Relaxed surfaces of Sr2CoO4 (I4/mmm)

Miller indices refer to the conventional cell with roughly a = 3.8 Å, c = 12.5 Å. A slab's termination, or an adsorbate's site, needn't be the most stable one. Unless it was free, the lattice is the bulk crystal's, which may come from another functional.

A (110) slab (4 Co, 16 O and 8 Sr atoms, net moment 11.9 μB), relaxed in r2SCAN with the first 12 atoms held:
28
Lattice="5.383 0 0 -2.6915 6.1646 0 0 0 26.1568" pbc="T T F"
Co 2.803 0 11.734
Sr 0.111 1.751 11.734
O 2.803 1.909 11.734
O 0.111 4.255 11.734
Sr 2.803 4.414 11.734
O 1.513 0 13.078
O 4.204 0 13.078
Co 0.223 0 14.423
Sr 2.914 1.751 14.423
O 0.223 1.909 14.423
O 2.914 4.255 14.423
Sr 0.223 4.414 14.423
O 4.105 0 7.859
Co 5.335 0 9.027
Sr 2.792 1.833 9.076
O 0.082 1.933 9.096
O 2.774 4.231 9.096
Sr 0.1 4.331 9.076
O 1.389 0 10.152
O 4.035 0 10.477
O 1.582 0 15.66
O 4.301 0 16.025
O 2.968 1.934 17.049
O 0.276 4.231 17.049
Co 2.823 0 17.114
Sr 0.3 1.822 17.09
Sr 2.991 4.342 17.09
O 1.627 0 18.314
